Relaxed surfaces of SnSb2Te4 (R-3m)

Miller indices refer to the conventional cell with roughly a = 4.3 Å, c = 42.6 Å. A slab's termination, or an adsorbate's site, needn't be the most stable one. Unless it was free, the lattice is the bulk crystal's, which may come from another functional.

A (0001) slab (2 Sb, 1 Sn and 4 Te atoms), relaxed in r2SCAN:
7
Lattice="4.3593 0 0 -2.1796 3.7752 0 0 0 25.3506" pbc="T T F"
Te 0 0 7.153
Sb 0 2.517 8.793
Te 2.18 1.258 10.787
Sn 0 0 12.675
Te 0 2.517 14.564
Sb 2.18 1.258 16.558
Te 0 0 18.197
